Relaxed structures: RhAuSn2

In RhAuSn2, one Rh atom in 9 was replaced by Fe, Ni or Ru. All runs used one cell of 36 atoms, in which the atoms and the lattice relaxed.

RhAuSn2 (P-3m1), relaxed in r2SCAN:
{"group": "P-3m1", "cell": {"a": 4.161, "c": 5.511}, "sites": [["Au", "1b", 0, 0, 0.5], ["Rh", "1a", 0, 0, 0], ["Sn", "2d", "1/3", "2/3", 0.2204]]}

RhAuSn2 (P-3m1), relaxed in PBEsol:
{"group": "P-3m1", "cell": {"a": 4.141, "c": 5.47}, "sites": [["Au", "1b", 0, 0, 0.5], ["Rh", "1a", 0, 0, 0], ["Sn", "2d", "1/3", "2/3", 0.2219]]}

RhAuSn2 (P-3m1), relaxed in r2SCAN+rVV10:
{"group": "P-3m1", "cell": {"a": 4.14, "c": 5.492}, "sites": [["Au", "1b", 0, 0, 0.5], ["Rh", "1a", 0, 0, 0], ["Sn", "2d", "1/3", "2/3", 0.2215]]}

Fe substituting for Rh in RhAuSn2 (P-3m1), 1 in 9, spin-polarized, relaxed in r2SCAN:
{"group": "R-3m", "cell": {"a": 12.509, "c": 16.469}, "sites": [["Au", "3b", 0, 0, 0.5], ["Au", "6c", 0, 0, 0.1619], ["Au", "18g", 0, 0.3329, 0.5], ["Fe", "3a", 0, 0, 0], ["Rh", "6c", 0, 0, 0.3326], ["Rh", "18f", 0, 0.3347, 0], ["Sn", "18h", 0.1087, 0.5544, 0.5935], ["Sn", "18h", 0.1106, 0.2212, 0.2589], ["Sn", "18h", 0.111, 0.2219, 0.5935]]}

Fe substituting for Rh in RhAuSn2 (P-3m1), 1 in 9, spin-polarized, relaxed in PBEsol:
{"group": "R-3m", "cell": {"a": 12.408, "c": 16.375}, "sites": [["Au", "3b", 0, 0, 0.5], ["Au", "6c", 0, 0, 0.1634], ["Au", "18g", 0, 0.3356, 0.5], ["Fe", "3a", 0, 0, 0], ["Rh", "6c", 0, 0, 0.3327], ["Rh", "18f", 0, 0.334, 0], ["Sn", "18h", 0.1096, 0.2193, 0.9284], ["Sn", "18h", 0.1108, 0.2216, 0.2587], ["Sn", "18h", 0.111, 0.5555, 0.2587]]}

Fe substituting for Rh in RhAuSn2 (P-3m1), 1 in 9, spin-polarized, relaxed in r2SCAN+rVV10:
{"group": "R-3m", "cell": {"a": 12.445, "c": 16.412}, "sites": [["Au", "3b", 0, 0, 0.5], ["Au", "6c", 0, 0, 0.162], ["Au", "18g", 0, 0.3331, 0.5], ["Fe", "3a", 0, 0, 0], ["Rh", "6c", 0, 0, 0.3325], ["Rh", "18f", 0, 0.3348, 0], ["Sn", "18h", 0.1089, 0.5545, 0.5934], ["Sn", "18h", 0.1105, 0.2211, 0.2584], ["Sn", "18h", 0.1109, 0.2219, 0.593]]}

Ni substituting for Rh in RhAuSn2 (P-3m1), 1 in 9, relaxed in r2SCAN:
{"group": "R-3m", "cell": {"a": 12.483, "c": 16.447}, "sites": [["Au", "3b", 0, 0, 0.5], ["Au", "6c", 0, 0, 0.1619], ["Au", "18g", 0, 0.3344, 0.5], ["Ni", "3a", 0, 0, 0], ["Rh", "6c", 0, 0, 0.332], ["Rh", "18f", 0, 0.3342, 0], ["Sn", "18h", 0.1104, 0.2207, 0.9288], ["Sn", "18h", 0.1108, 0.2215, 0.2585], ["Sn", "18h", 0.111, 0.222, 0.5933]]}

Ni substituting for Rh in RhAuSn2 (P-3m1), 1 in 9, relaxed in PBEsol:
{"group": "R-3m", "cell": {"a": 12.423, "c": 16.331}, "sites": [["Au", "3b", 0, 0, 0.5], ["Au", "6c", 0, 0, 0.1621], ["Au", "18g", 0, 0.3346, 0.5], ["Ni", "3a", 0, 0, 0], ["Rh", "6c", 0, 0, 0.3321], ["Rh", "18f", 0, 0.3342, 0], ["Sn", "18h", 0.1104, 0.2207, 0.9282], ["Sn", "18h", 0.1108, 0.2215, 0.2581], ["Sn", "18h", 0.111, 0.222, 0.5927]]}

Ni substituting for Rh in RhAuSn2 (P-3m1), 1 in 9, relaxed in r2SCAN+rVV10:
{"group": "R-3m", "cell": {"a": 12.42, "c": 16.389}, "sites": [["Au", "3b", 0, 0, 0.5], ["Au", "6c", 0, 0, 0.1619], ["Au", "18g", 0, 0.3346, 0.5], ["Ni", "3a", 0, 0, 0], ["Rh", "6c", 0, 0, 0.332], ["Rh", "18f", 0, 0.3344, 0], ["Sn", "18h", 0.1103, 0.2207, 0.9286], ["Sn", "18h", 0.1107, 0.2214, 0.2581], ["Sn", "18h", 0.111, 0.222, 0.5929]]}

Ru substituting for Rh in RhAuSn2 (P-3m1), 1 in 9, relaxed in r2SCAN:
{"group": "R-3m", "cell": {"a": 12.467, "c": 16.57}, "sites": [["Au", "3b", 0, 0, 0.5], ["Au", "6c", 0, 0, 0.1676], ["Au", "18g", 0, 0.3341, 0.5], ["Rh", "6c", 0, 0, 0.3338], ["Rh", "18f", 0, 0.3331, 0], ["Ru", "3a", 0, 0, 0], ["Sn", "18h", 0.1104, 0.2209, 0.9265], ["Sn", "18h", 0.111, 0.5555, 0.2593], ["Sn", "18h", 0.111, 0.5555, 0.9269]]}

Ru substituting for Rh in RhAuSn2 (P-3m1), 1 in 9, relaxed in PBEsol:
{"group": "R-3m", "cell": {"a": 12.408, "c": 16.452}, "sites": [["Au", "3b", 0, 0, 0.5], ["Au", "6c", 0, 0, 0.1675], ["Au", "18g", 0, 0.3341, 0.5], ["Rh", "6c", 0, 0, 0.3338], ["Rh", "18f", 0, 0.333, 0], ["Ru", "3a", 0, 0, 0], ["Sn", "18h", 0.1105, 0.2209, 0.9259], ["Sn", "18h", 0.1109, 0.5555, 0.2588], ["Sn", "18h", 0.111, 0.5555, 0.9264]]}

Ru substituting for Rh in RhAuSn2 (P-3m1), 1 in 9, relaxed in r2SCAN+rVV10:
{"group": "R-3m", "cell": {"a": 12.403, "c": 16.513}, "sites": [["Au", "3b", 0, 0, 0.5], ["Au", "6c", 0, 0, 0.1676], ["Au", "18g", 0, 0.3341, 0.5], ["Rh", "6c", 0, 0, 0.3338], ["Rh", "18f", 0, 0.3331, 0], ["Ru", "3a", 0, 0, 0], ["Sn", "18h", 0.1105, 0.2209, 0.9261], ["Sn", "18h", 0.111, 0.5555, 0.2589], ["Sn", "18h", 0.111, 0.5555, 0.9265]]}
